Relaxed point defects in AgSiCuCdSe4 (I-4)

Each is one defect in a periodic cell, named by the atoms that it adds and removes. Nearby atoms may have rearranged, and its site needn't be the most stable one. Unless it was free, the lattice is the bulk crystal's, which may come from another functional.

Cd in place of one Cu atom (Ag12Cd13Cu11Se48Si12, charge +1), relaxed in r2SCAN+rVV10:
96
Lattice="-8.8606 -8.8606 -5.4096 -8.8606 8.8606 5.4096 -5.9071 5.9071 -10.8191" pbc="T T T"
Se -13.139 -1.384 -15.041
Cd -14.769 -0.005 -13.519
Se -13.387 1.622 -12.001
Si -8.855 2.937 -10.816
Si -14.765 2.998 -10.765
Ag -17.724 5.901 -10.814
Ag -11.822 5.897 -10.813
Ag -11.733 -0.083 -10.733
Se -10.295 -4.169 -9.507
Se -13.368 -1.743 -9.492
Se -16.176 1.733 -9.496
Se -10.277 1.739 -9.484
Se -19.231 4.149 -9.518
Se -7.426 4.141 -9.484
Se -13.344 4.201 -9.457
Se -16.201 7.631 -9.509
Se -10.296 7.663 -9.511
Cd -8.939 5.842 -8.178
Cu -11.817 -2.958 -8.125
Cd -14.769 -0.001 -8.073
Cd -8.843 -0.004 -8.109
Cu -17.711 2.945 -8.114
Cu -5.889 2.931 -8.103
Cu -11.807 2.952 -8.11
Cd -14.783 5.934 -8.072
Cu -17.699 8.856 -8.114
Cu -11.833 8.864 -8.13
Cd -20.613 5.83 -8.041
Se -13.068 -4.48 -6.758
Se -10.607 -1.426 -6.749
Se -18.94 1.429 -6.726
Se -13.026 1.434 -6.721
Se -7.121 1.424 -6.71
Se -16.503 4.467 -6.716
Se -10.612 4.463 -6.696
Se -4.704 4.464 -6.706
Se -18.913 7.329 -6.726
Se -13.022 7.348 -6.713
Se -16.498 10.379 -6.72
Se -10.622 10.378 -6.727
Se -7.292 7.231 -6.59
Ag -8.797 -2.877 -5.48
Si -11.811 -0.002 -5.418
Si -5.891 -0.001 -5.411
Ag -14.767 2.943 -5.403
Ag -8.873 2.933 -5.408
Si -17.708 5.895 -5.398
Si -11.822 5.913 -5.397
Si -5.912 5.854 -5.357
Ag -14.775 8.848 -5.407
Si -11.83 11.813 -5.405
Ag -8.953 8.924 -5.313
Se -10.493 -4.529 -4.215
Se -13.265 -1.212 -4.125
Se -7.325 -1.208 -4.087
Se -16.299 1.213 -4.1
Se -10.381 1.196 -4.099
Se -4.465 1.205 -4.093
Se -7.35 4.65 -4.068
Se -13.252 4.686 -4.101
Se -16.287 7.116 -4.09
Se -10.4 7.108 -4.06
Se -13.249 10.585 -4.1
Cd -5.825 -2.899 -2.763
Cu -14.769 0.005 -2.722
Cu -8.853 0 -2.707
Cu -2.935 -0.004 -2.706
Cd -5.922 2.902 -2.704
Cd -17.718 2.955 -2.733
Cd -11.785 2.97 -2.739
Cu -14.762 5.901 -2.705
Cu -8.856 5.897 -2.696
Cd -11.823 8.863 -2.689
Cd -11.886 -2.876 -2.634
Se -13.515 1.522 -1.356
Se -15.978 -1.537 -1.34
Se -10.056 -1.524 -1.309
Se -4.148 -1.507 -1.289
Se -7.65 1.505 -1.297
Se -1.735 1.543 -1.32
Se -15.979 4.364 -1.319
Se -10.079 4.378 -1.307
Se -13.552 7.42 -1.309
Se -7.655 7.429 -1.31
Si -14.717 2.949 -0.049
Si -8.866 2.944 0.002
Si -2.999 2.953 -0.049
Ag -11.818 5.898 -0.004
Ag -5.928 5.899 -0.003
Si -8.869 8.86 0.001
Ag -11.803 11.802 0.017
Se -13.331 4.14 1.315
Se -7.443 4.168 1.305
Se -10.294 7.635 1.308
Cd -8.868 5.899 2.692
Ag -8.935 8.77 5.336

One Cu vacancy (Ag12Cd12Cu11Se48Si12, charge -1), relaxed in r2SCAN+rVV10:
95
Lattice="-8.8606 -8.8606 -5.4096 -8.8606 8.8606 5.4096 -5.9071 5.9071 -10.8191" pbc="T T T"
Ag -14.709 -2.837 -16.121
Se -13.284 -1.041 -14.817
Se -15.823 -1.494 -12.231
Se -13.731 1.505 -12.224
Ag -17.612 -0.076 -10.917
Ag -11.946 0.082 -10.906
Si -20.669 2.963 -10.818
Si -14.762 2.958 -10.835
Si -8.871 2.967 -10.81
Ag -17.736 5.916 -10.791
Ag -11.823 5.898 -10.818
Se -10.295 -4.177 -9.499
Se -13.349 -1.74 -9.513
Se -10.313 1.72 -9.532
Se -16.216 1.751 -9.516
Se -19.285 4.198 -9.476
Se -13.346 4.173 -9.495
Se -7.456 4.205 -9.512
Se -10.31 7.628 -9.516
Se -16.203 7.661 -9.485
Cd -20.767 5.97 -8.163
Cu -11.822 -2.945 -8.121
Cd -14.779 0.011 -8.149
Cd -8.894 0.001 -8.108
Cu -11.809 2.949 -8.122
Cu -17.735 2.966 -8.127
Cu -5.927 2.976 -8.133
Cd -14.77 5.912 -8.107
Cd -8.818 5.986 -8.051
Cu -17.751 8.864 -8.1
Cu -11.788 8.868 -8.099
Se -13.043 -4.468 -6.719
Se -10.594 -1.45 -6.693
Se -18.942 1.435 -6.719
Se -13.038 1.424 -6.722
Se -7.129 1.423 -6.74
Se -16.523 4.49 -6.721
Se -10.59 4.497 -6.742
Se -4.688 4.465 -6.71
Se -18.986 7.345 -6.708
Se -13.037 7.347 -6.715
Se -16.516 10.395 -6.717
Se -10.573 10.403 -6.706
Si -11.819 -5.883 -5.382
Si -17.722 0.006 -5.406
Si -11.823 -0.008 -5.404
Si -5.932 -0.015 -5.408
Ag -8.872 2.945 -5.423
Ag -2.971 2.941 -5.396
Ag -14.778 2.962 -5.407
Si -17.752 5.92 -5.413
Si -11.806 5.914 -5.416
Si -5.934 5.913 -5.429
Ag -14.788 8.863 -5.394
Ag -8.951 -3.067 -5.307
Se -7.346 -1.251 -4.107
Se -13.234 -1.23 -4.077
Se -16.302 1.227 -4.087
Se -10.392 1.216 -4.094
Se -4.505 1.204 -4.092
Se -13.233 4.698 -4.098
Se -7.348 4.681 -4.1
Se -16.318 7.126 -4.091
Se -10.373 7.149 -4.124
Se -13.247 10.608 -4.097
Se -10.372 -4.851 -3.991
Cd -11.747 -2.995 -2.754
Cu -14.773 -0.004 -2.704
Cu -8.853 -0.012 -2.711
Cu -2.966 0.002 -2.697
Cd -17.732 2.961 -2.661
Cd -11.817 2.954 -2.694
Cd -5.911 2.961 -2.697
Cu -14.779 5.907 -2.716
Cu -8.868 5.919 -2.72
Cd -11.816 8.867 -2.713
Cd -5.968 -3.023 -2.637
Se -16.004 -1.496 -1.275
Se -10.103 -1.497 -1.293
Se -4.194 -1.544 -1.329
Se -13.554 1.525 -1.31
Se -7.656 1.532 -1.309
Se -1.757 1.522 -1.297
Se -15.985 4.395 -1.301
Se -10.078 4.394 -1.31
Se -13.557 7.436 -1.325
Se -7.644 7.44 -1.314
Si -14.782 2.94 0.023
Si -8.865 2.964 0.014
Ag -11.822 5.919 0.009
Ag -5.919 5.91 0.017
Se -13.339 4.192 1.306
Se -7.438 4.174 1.34
Se -10.291 7.652 1.32
Cd -8.86 5.926 2.734

Cu in place of one Cd atom (Ag12Cd11Cu13Se48Si12, charge -1), relaxed in r2SCAN+rVV10:
96
Lattice="-8.8606 -8.8606 -5.4096 -8.8606 8.8606 5.4096 -5.9071 5.9071 -10.8191" pbc="T T T"
Se -13.236 -1.222 -14.916
Cu -14.761 -0.005 -13.516
Se -16.001 -1.51 -12.111
Se -13.538 1.514 -12.113
Ag -11.814 -5.903 -10.82
Si -14.756 -2.901 -10.766
Si -14.779 2.909 -10.767
Si -20.663 2.958 -10.814
Si -8.865 2.951 -10.805
Ag -17.706 5.907 -10.815
Ag -11.825 5.905 -10.817
Ag -5.919 5.903 -10.814
Ag -11.872 -0.063 -10.733
Ag -17.668 0.065 -10.722
Se -10.31 -4.139 -9.502
Se -10.308 1.745 -9.5
Se -19.231 4.166 -9.497
Se -13.331 4.173 -9.503
Se -7.435 4.17 -9.491
Se -10.284 7.639 -9.509
Se -16.183 7.651 -9.497
Se -13.486 -1.631 -9.375
Se -16.048 1.635 -9.374
Cu -11.869 -2.897 -8.153
Cu -17.676 2.899 -8.172
Cu -14.762 0.002 -8.117
Cd -8.878 0.005 -8.114
Cu -11.886 2.894 -8.069
Cu -5.888 2.966 -8.097
Cd -20.666 5.905 -8.099
Cd -14.763 5.891 -8.098
Cd -8.864 5.908 -8.08
Cu -17.721 8.862 -8.115
Cu -11.799 8.861 -8.11
Se -16.389 -1.271 -6.848
Se -13.139 1.278 -6.843
Se -13.032 -4.462 -6.719
Se -10.598 -1.437 -6.722
Se -18.937 1.446 -6.72
Se -7.123 1.429 -6.722
Se -16.52 4.466 -6.728
Se -10.624 4.458 -6.728
Se -4.69 4.512 -6.692
Se -13.025 7.336 -6.715
Se -18.949 7.358 -6.701
Se -16.5 10.394 -6.723
Se -10.58 10.375 -6.696
Si -17.668 -0.003 -5.459
Si -11.865 0.007 -5.453
Ag -14.709 2.903 -5.496
Si -11.816 -5.896 -5.413
Ag -8.863 -2.951 -5.41
Si -5.904 0.001 -5.409
Ag -8.873 2.953 -5.393
Si -17.723 5.908 -5.416
Si -11.802 5.905 -5.398
Ag -14.766 8.864 -5.401
Se -10.384 -4.693 -4.089
Se -13.253 -1.238 -4.107
Se -7.334 -1.211 -4.091
Se -16.286 1.242 -4.108
Se -10.42 1.212 -4.118
Se -4.482 1.218 -4.09
Se -13.253 4.676 -4.119
Se -7.346 4.69 -4.101
Se -16.296 7.125 -4.094
Se -10.364 7.107 -4.085
Se -13.234 10.604 -4.087
Cd -5.921 -2.953 -2.68
Cd -11.816 -2.94 -2.696
Cu -14.765 0.006 -2.724
Cu -8.887 0.002 -2.714
Cu -2.933 -0.007 -2.721
Cd -17.731 2.964 -2.733
Cd -11.799 2.969 -2.708
Cd -5.909 2.974 -2.701
Cu -14.758 5.903 -2.714
Cd -11.784 8.861 -2.708
Cu -8.779 5.962 -2.649
Se -15.975 -1.519 -1.31
Se -10.07 -1.547 -1.287
Se -4.157 -1.52 -1.314
Se -13.541 1.527 -1.315
Se -7.655 1.528 -1.322
Se -1.734 1.533 -1.317
Se -15.985 4.381 -1.316
Se -10.054 4.406 -1.316
Se -13.545 7.437 -1.32
Ag -5.979 5.962 -0.074
Si -14.765 2.953 -0.002
Si -8.852 2.967 0.004
Ag -11.81 5.911 0.007
Se -13.345 4.178 1.316
Se -7.412 4.182 1.306
Se -10.256 7.65 1.284
Cd -8.854 5.917 2.696

Ag in place of one Cd atom (Ag13Cd11Cu12Se48Si12, charge -1), relaxed in r2SCAN+rVV10:
96
Lattice="-8.8606 -8.8606 -5.4096 -8.8606 8.8606 5.4096 -5.9071 5.9071 -10.8191" pbc="T T T"
Se -13.244 -1.22 -14.916
Cu -14.764 0 -13.522
Se -15.968 -1.524 -12.117
Se -13.567 1.532 -12.12
Si -14.729 -2.944 -10.795
Ag -17.691 0.025 -10.793
Ag -11.862 -0.025 -10.789
Si -14.811 2.942 -10.791
Si -8.866 2.95 -10.817
Ag -17.725 5.9 -10.816
Ag -11.834 5.896 -10.803
Ag -5.918 5.901 -10.812
Se -10.288 -4.173 -9.505
Se -13.368 -1.728 -9.477
Se -16.174 1.721 -9.475
Se -10.298 1.731 -9.517
Se -19.259 4.171 -9.502
Se -13.344 4.159 -9.502
Se -7.442 4.166 -9.5
Se -16.196 7.637 -9.5
Se -10.288 7.635 -9.506
Cu -11.828 -2.947 -8.138
Ag -14.763 -0.001 -8.08
Cd -8.882 -0.003 -8.106
Cu -17.71 2.945 -8.136
Cu -11.804 2.944 -8.106
Cu -5.903 2.946 -8.125
Cd -20.681 5.905 -8.097
Cd -14.767 5.887 -8.111
Cd -8.844 5.923 -8.088
Cu -17.725 8.859 -8.121
Cu -11.811 8.861 -8.121
Se -13.03 -4.468 -6.715
Se -10.609 -1.429 -6.719
Se -18.934 1.43 -6.716
Se -13.032 1.421 -6.742
Se -7.128 1.426 -6.728
Se -16.507 4.467 -6.715
Se -10.596 4.488 -6.725
Se -4.693 4.463 -6.729
Se -18.942 7.341 -6.714
Se -13.034 7.335 -6.726
Se -16.505 10.387 -6.728
Se -10.595 10.386 -6.722
Ag -8.879 -2.95 -5.411
Ag -14.793 -2.919 -5.435
Si -11.825 0.042 -5.428
Si -5.908 0.001 -5.41
Ag -14.759 2.908 -5.424
Ag -8.867 2.955 -5.398
Si -17.721 5.902 -5.412
Si -11.81 5.913 -5.406
Ag -14.778 8.851 -5.409
Si -11.817 11.813 -5.412
Se -10.393 -4.691 -4.085
Se -13.236 -1.208 -4.11
Se -7.333 -1.219 -4.101
Se -16.306 1.198 -4.1
Se -10.374 1.216 -4.085
Se -4.491 1.221 -4.089
Se -13.248 4.689 -4.108
Se -7.338 4.691 -4.107
Se -16.302 7.124 -4.09
Se -10.377 7.124 -4.099
Se -13.242 10.583 -4.103
Cd -5.927 -2.954 -2.68
Cd -11.818 -2.929 -2.703
Cu -14.763 -0.003 -2.718
Cu -8.85 0 -2.708
Cu -2.958 0.005 -2.705
Cd -17.719 2.94 -2.721
Cd -11.817 2.949 -2.718
Cd -5.914 2.976 -2.701
Cu -14.765 5.905 -2.712
Cu -8.854 5.907 -2.697
Cd -11.794 8.862 -2.698
Se -15.988 -1.523 -1.315
Se -10.075 -1.512 -1.318
Se -4.175 -1.521 -1.308
Se -13.555 1.525 -1.313
Se -7.641 1.529 -1.31
Se -1.741 1.528 -1.309
Se -15.993 4.382 -1.313
Se -10.085 4.375 -1.314
Se -13.551 7.434 -1.318
Se -7.647 7.445 -1.335
Si -14.772 2.954 0.001
Si -8.866 2.953 0.003
Si -2.959 2.959 0.005
Ag -11.821 5.9 0.004
Si -8.856 8.819 -0.019
Ag -11.814 11.806 -0.006
Se -13.353 4.175 1.321
Se -7.432 4.17 1.307
Se -10.309 7.639 1.322
Cd -8.862 5.912 2.693
